Relaxed surfaces of Y2Au (Pnma)

Miller indices refer to the conventional cell with roughly a = 7.1 Å, b = 4.9 Å, c = 8.9 Å. A slab's termination, or an adsorbate's site, needn't be the most stable one. Unless it was free, the lattice is the bulk crystal's, which may come from another functional.

A (210) slab (12 Au and 24 Y atoms), relaxed in RPBE:
36
Lattice="9.0346 0 0 0 12.4092 0 0 0 22.5598" pbc="T T F"
Y 2.87 3.232 7.825
Y 1.647 9.437 7.825
Au 1.144 0.203 7.916
Au 3.374 6.407 7.916
Y 0.471 5.913 8.169
Y 4.046 12.117 8.169
Y 8.214 2.544 8.337
Y 5.338 8.749 8.337
Au 5.355 2.26 9.088
Y 5.929 5.276 9.063
Au 8.197 8.464 9.088
Y 7.623 11.48 9.063
Au 0.841 4.13 10.474
Au 3.677 10.335 10.474
Y 1.574 0.999 10.662
Y 2.943 7.203 10.662
Y 3.72 3.711 11.204
Y 0.798 9.916 11.204
Y 5.315 0.382 11.356
Y 8.237 6.586 11.356
Y 7.46 3.094 11.898
Y 6.092 9.299 11.898
Au 5.358 6.167 12.086
Au 8.194 12.371 12.086
Au 3.68 1.833 13.472
Y 1.412 5.022 13.497
Au 0.838 8.038 13.472
Y 3.106 11.226 13.497
Y 0.821 1.548 14.223
Y 3.697 7.753 14.223
Y 4.988 4.385 14.39
Y 8.563 10.589 14.39
Au 7.891 3.89 14.644
Au 5.661 10.095 14.644
Y 6.165 0.861 14.735
Y 7.387 7.065 14.735

A (210) slab with N added as an adsorbate (12 Au, 1 N and 24 Y atoms), relaxed in RPBE with the first 20 atoms held:
37
Lattice="9.0346 0 0 0 12.4092 0 0 0 22.5598" pbc="T T F"
Y 2.87 3.232 6.575
Y 1.647 9.437 6.575
Au 1.144 0.203 6.666
Au 3.374 6.407 6.666
Y 0.471 5.913 6.919
Y 4.046 12.117 6.919
Y 8.214 2.544 7.087
Y 5.338 8.749 7.087
Au 5.355 2.26 7.838
Y 5.929 5.276 7.813
Au 8.197 8.464 7.838
Y 7.623 11.48 7.813
Au 0.841 4.13 9.224
Au 3.677 10.335 9.224
Y 1.574 0.999 9.412
Y 2.943 7.203 9.412
Y 3.72 3.711 9.954
Y 0.798 9.916 9.954
Y 5.315 0.382 10.106
Y 8.237 6.586 10.106
Y 7.433 3.099 10.644
Y 6.102 9.302 10.593
Au 5.386 6.134 10.722
Au 8.198 12.337 10.861
Au 3.697 1.781 12.19
Y 1.312 4.954 12.194
Au 0.885 7.982 12.19
Y 3.105 11.214 12.232
Y 0.874 1.488 12.978
Y 3.805 7.691 13.122
Y 8.622 10.521 13.143
Y 4.926 4.366 13.326
Au 5.699 10.19 13.308
Au 7.865 3.617 13.424
Y 6.213 0.846 13.476
Y 7.145 7.004 13.525
N 5.187 6.364 14.07

A (210) slab with N added as an adsorbate (12 Au, 1 N and 24 Y atoms), relaxed in RPBE with the first 20 atoms held:
37
Lattice="9.0346 0 0 0 12.4092 0 0 0 22.5598" pbc="T T F"
Y 2.87 3.232 6.575
Y 1.647 9.437 6.575
Au 1.144 0.203 6.666
Au 3.374 6.407 6.666
Y 0.471 5.913 6.919
Y 4.046 12.117 6.919
Y 8.214 2.544 7.087
Y 5.338 8.749 7.087
Au 5.355 2.26 7.838
Y 5.929 5.276 7.813
Au 8.197 8.464 7.838
Y 7.623 11.48 7.813
Au 0.841 4.13 9.224
Au 3.677 10.335 9.224
Y 1.574 0.999 9.412
Y 2.943 7.203 9.412
Y 3.72 3.711 9.954
Y 0.798 9.916 9.954
Y 5.315 0.382 10.106
Y 8.237 6.586 10.106
Y 7.522 3.063 10.666
Y 6.132 9.332 10.697
Au 5.366 6.168 10.816
Au 8.143 12.357 10.896
Au 3.831 1.879 12.189
Au 0.935 7.981 12.184
Y 1.453 5.006 12.257
Y 3.162 11.209 12.556
Y 3.799 7.669 12.998
Y 5.063 4.387 13.142
Y 1.061 1.438 13.15
Y 8.828 10.533 13.319
Y 6.33 0.881 13.354
Au 7.961 3.815 13.427
Y 7.47 7.033 13.495
Au 5.828 9.958 13.515
N 1.435 11.829 13.697
